Relaxed point defects in InCuGaO4 (P21/m)

Each is one defect in a periodic cell, named by the atoms that it adds and removes. Nearby atoms may have rearranged, and its site needn't be the most stable one. Unless it was free, the lattice is the bulk crystal's, which may come from another functional.

One Cu vacancy (Cu15Ga16In16O64, net moment 3 μB), relaxed in r2SCAN:
111
Lattice="-3.8923 6.6346 -8.2163 11.7908 0.0109 -0.043 -27.4862 -6.6812 -8.1444" pbc="T T T"
O -20.21 0.795 -15.369
O -23.026 -0.873 -15.328
O -18.192 0.786 -13.653
Ga -14.167 0.807 -13.509
Cu -22.969 -0.872 -13.391
Cu -17.152 -0.856 -13.387
Ga -20.029 0.8 -13.411
O -20.933 -0.9 -13.276
O -15.036 -0.854 -13.254
O -15.023 2.474 -13.256
O -18.255 -2.523 -13.161
O -12.351 0.805 -13.164
O -24.167 -2.504 -13.113
O -17.025 -0.924 -11.483
O -20.274 0.799 -11.451
O -17.018 2.536 -11.495
O -11.093 2.479 -11.467
O -22.889 -0.873 -11.426
O -14.339 0.808 -11.354
O -20.215 -2.533 -11.322
O -14.339 -2.535 -11.33
Cu -24.081 -2.472 -11.155
Cu -18.157 -2.481 -11.186
Cu -12.276 0.824 -11.201
Cu -12.279 4.096 -11.193
Cu -6.359 4.095 -11.226
Ga -21.108 -4.182 -11.082
Ga -15.231 -0.855 -11.118
Ga -21.061 -0.845 -11.084
Ga -15.232 2.47 -11.112
Ga -9.264 2.456 -11.123
Ga -26.997 -4.195 -10.998
O -12.264 -2.485 -9.271
O -12.256 0.813 -9.268
O -3.395 2.474 -9.253
O -6.364 4.139 -9.282
O -0.466 4.116 -9.309
O 2.491 5.809 -9.254
O -24.106 -5.844 -9.182
O -21.098 -4.181 -9.179
O -18.165 -2.523 -9.245
O -15.188 -0.847 -9.216
O -9.291 -0.839 -9.226
O -9.287 2.465 -9.222
O -3.393 5.828 -9.182
O -15.19 -4.202 -9.147
O -6.39 0.817 -9.121
In -5.409 2.449 -8.274
In 0.495 5.804 -8.293
In -23.093 -4.18 -8.217
In -17.203 -4.175 -8.204
In -14.196 -2.497 -8.165
In -8.3 -2.507 -8.175
In -17.204 -0.828 -8.24
In -11.277 -0.842 -8.24
In -2.395 0.818 -8.202
In -11.273 2.466 -8.233
In -2.398 4.121 -8.204
In 3.497 4.143 -8.215
In -5.403 5.796 -8.236
In -20.098 -5.846 -8.132
In -8.26 0.813 -8.149
In -14.228 -5.842 -7.898
O -22.089 -5.846 -7.152
O -16.191 -2.476 -7.188
O -10.292 -2.508 -7.196
O -10.274 0.812 -7.181
O -4.333 0.816 -7.184
O -1.409 2.463 -7.162
O -4.391 4.103 -7.218
O 1.505 4.148 -7.233
O -1.376 5.713 -7.158
O -19.129 -4.187 -7.108
O -13.173 -4.097 -7.125
O -7.354 -0.898 -7.098
O -13.205 -0.844 -7.125
O -7.349 2.523 -7.094
Ga 7.408 4.138 -5.364
Ga -10.287 -2.497 -5.295
Ga -4.388 -2.471 -5.333
Ga -4.372 0.822 -5.305
Ga 1.511 0.83 -5.319
Ga 1.509 4.155 -5.332
Cu -13.218 -4.214 -5.185
Cu -7.271 -4.198 -5.218
Cu -7.343 -0.877 -5.179
Cu -1.403 -0.854 -5.224
Cu -1.385 2.455 -5.224
Cu 4.463 2.507 -5.222
O -17.03 -4.129 -5.056
O 0.635 -0.83 -5.088
O 0.645 2.496 -5.088
O 6.539 2.486 -5.078
O -2.575 -2.475 -4.985
O -5.266 -0.824 -5.038
O 3.323 0.823 -4.954
O -8.476 -2.52 -4.933
O -2.558 0.825 -4.937
O 4.557 2.499 -3.255
O -7.24 -0.848 -3.212
O -1.332 -0.849 -3.248
O 1.331 0.828 -3.175
O 7.248 0.831 -3.173
O -1.324 2.493 -3.245
O -4.525 -2.492 -3.135
O 1.353 -2.478 -3.149
Cu -2.496 0.837 -2.982
Cu 3.381 0.848 -2.977
Ga -5.417 -0.845 -2.898
Ga 0.483 -0.83 -2.861
O 9.298 0.84 -1.109
